Relaxed structures: Fm-3m CaSe(100) on F-43m SiC(110)

3 cells of CaSe(100) on 4 of SiC(110), with [001] along [1-10]; the film is strained by +3.9% and −2.0% in the plane and −0.1% along its normal. The learned potential PET-MAD placed the film on the substrate, for up to three pairs of terminations. DFT then relaxed up to 6 Å on each side of the interface, with the rest of the substrate held and the rest of the film rigid, and the same atoms of each slab alone.

The interface (48 C, 21 Ca, 21 Se and 48 Si atoms), relaxed in r2SCAN+rVV10:
138
Lattice="-6.1523 0 0 -3.0762 -8.7007 0 0 0 50.4" pbc="T T F"
C -6.155 -7.572 6.581
C -3.079 -7.572 6.581
C -6.155 -3.221 6.581
C -3.079 -3.221 6.581
Si -7.694 -6.748 6.818
Si -4.618 -6.748 6.818
Si -4.618 -2.398 6.818
Si -1.542 -2.398 6.818
Si -6.154 -8.698 8.05
Si -3.077 -8.698 8.05
Si -6.153 -4.348 8.05
Si -3.077 -4.348 8.05
C -7.692 -5.41 8.088
C -4.616 -5.41 8.088
C -4.616 -1.059 8.088
C -1.54 -1.059 8.088
C -6.154 -7.616 9.632
C -3.078 -7.616 9.632
C -6.154 -3.266 9.632
C -3.078 -3.266 9.632
Si -7.692 -6.528 9.658
Si -4.616 -6.528 9.658
Si -4.616 -2.178 9.658
Si -1.539 -2.178 9.658
Si -6.153 -8.698 11.173
Si -3.077 -8.698 11.173
C -7.692 -5.434 11.177
C -4.616 -5.434 11.177
Si -6.153 -4.348 11.173
Si -3.077 -4.348 11.173
C -4.616 -1.084 11.177
C -1.54 -1.084 11.177
C -6.152 -7.613 12.711
C -3.076 -7.613 12.711
Si -7.69 -6.526 12.711
Si -4.614 -6.526 12.711
C -6.152 -3.263 12.711
C -3.076 -3.263 12.711
Si -4.614 -2.175 12.711
Si -1.538 -2.175 12.711
C -7.69 -5.438 14.249
C -4.614 -5.438 14.249
Si -6.152 -4.35 14.249
Si -3.076 -4.35 14.249
C -4.614 -1.088 14.249
C -1.538 -1.088 14.249
Si -3.076 0 14.249
Si 0 0 14.249
C -6.152 -7.613 15.787
C -3.076 -7.613 15.787
Si -7.69 -6.526 15.787
Si -4.614 -6.526 15.787
C -6.152 -3.263 15.787
C -3.076 -3.263 15.787
Si -4.614 -2.175 15.787
Si -1.538 -2.175 15.787
C -7.69 -5.438 17.326
C -4.614 -5.438 17.326
Si -6.152 -4.35 17.326
Si -3.076 -4.35 17.326
C -4.614 -1.088 17.326
C -1.538 -1.088 17.326
Si -3.076 0 17.326
Si 0 0 17.326
C -6.152 -7.609 18.87
C -3.076 -7.611 18.861
Si -7.691 -6.52 18.867
Si -4.614 -6.52 18.867
C -6.152 -3.252 18.855
C -3.076 -3.262 18.879
Si -4.609 -2.17 18.87
Si -1.543 -2.17 18.87
C -7.693 -5.436 20.4
C -4.611 -5.437 20.401
Si -6.152 -4.346 20.371
Si -3.076 -4.35 20.427
C -4.606 -1.096 20.41
C -1.545 -1.097 20.41
Si -6.152 -0.016 20.379
Si -3.076 -0.001 20.41
C -6.152 -7.58 21.949
C -3.076 -7.59 21.939
C -6.152 -3.204 21.928
Si -7.681 -6.522 21.968
Si -4.623 -6.522 21.969
C -3.076 -3.266 22.032
Si -4.588 -2.164 22.004
Si -1.563 -2.164 22.004
Si -6.152 -4.564 23.13
Si -6.152 -0.252 23.184
Si -3.075 -0.03 23.414
C -7.658 -5.432 23.459
C -4.646 -5.432 23.46
Si -3.076 -4.551 23.462
C -4.58 -1.037 23.48
C -1.571 -1.038 23.481
Se -6.148 -7.756 25.778
Ca -3.068 -1.893 25.913
Ca -3.069 -7.775 26.1
Ca -6.146 -4.878 26.083
Se -3.072 -4.701 26.086
Se -6.147 -2.023 26.288
Ca -6.146 -7.766 29.032
Se -3.07 -7.689 28.976
Se -6.146 -4.901 29.025
Ca -3.07 -4.771 29.039
Se -3.07 -1.903 29.034
Ca -6.146 -1.954 29.056
Se -6.146 -7.732 31.972
Ca -3.07 -7.732 31.972
Ca -6.146 -4.832 31.972
Se -3.07 -4.832 31.972
Se -6.146 -1.931 31.972
Ca -3.07 -1.931 31.972
Ca -6.146 -7.732 34.93
Se -3.07 -7.732 34.93
Se -6.146 -4.832 34.93
Ca -3.07 -4.832 34.93
Ca -6.146 -1.931 34.93
Se -3.07 -1.931 34.93
Se -6.146 -7.732 37.887
Ca -3.07 -7.732 37.887
Ca -6.146 -4.832 37.887
Se -3.07 -4.832 37.887
Se -6.146 -1.931 37.887
Ca -3.07 -1.931 37.887
Se -3.07 -7.73 40.817
Se -6.146 -4.83 40.817
Se -3.07 -1.929 40.817
Ca -6.139 -7.731 40.859
Ca -3.063 -4.83 40.859
Ca -6.139 -1.93 40.859
Ca -3.065 -7.73 43.702
Ca -6.141 -4.829 43.702
Ca -3.065 -1.929 43.702
Se -6.143 -7.729 43.816
Se -3.067 -4.828 43.816
Se -6.143 -1.928 43.816

The strained slab of Fm-3m CaSe(100) alone (21 Ca and 21 Se atoms), relaxed in r2SCAN+rVV10:
42
Lattice="-6.1523 0 0 -3.0762 -8.7007 0 0 0 32" pbc="T T F"
Se -6.144 -7.693 7.114
Se -3.067 -4.793 7.113
Se -6.143 -1.893 7.113
Ca -3.063 -7.694 7.229
Ca -6.141 -4.795 7.229
Ca -3.065 -1.893 7.229
Ca -6.142 -7.696 10.071
Se -3.068 -7.694 10.113
Se -6.145 -4.795 10.113
Ca -3.064 -4.795 10.07
Ca -6.141 -1.896 10.069
Se -3.068 -1.894 10.112
Se -6.145 -7.696 13.043
Ca -3.069 -7.696 13.043
Ca -6.145 -4.796 13.043
Se -3.069 -4.796 13.043
Se -6.145 -1.896 13.043
Ca -3.069 -1.896 13.043
Ca -6.145 -7.696 16
Se -3.069 -7.696 16
Se -6.145 -4.796 16
Ca -3.069 -4.796 16
Ca -6.145 -1.896 16
Se -3.069 -1.896 16
Se -6.145 -7.696 18.958
Ca -3.069 -7.696 18.958
Ca -6.145 -4.796 18.958
Se -3.069 -4.796 18.958
Se -6.145 -1.896 18.958
Ca -3.069 -1.896 18.958
Ca -6.138 -7.695 21.93
Se -3.069 -7.695 21.888
Se -6.145 -4.794 21.888
Ca -3.062 -4.795 21.93
Ca -6.138 -1.895 21.93
Se -3.069 -1.894 21.888
Ca -3.064 -7.694 24.773
Ca -6.141 -4.794 24.773
Ca -3.064 -1.894 24.773
Se -6.142 -7.693 24.887
Se -3.066 -4.793 24.887
Se -6.142 -1.893 24.887
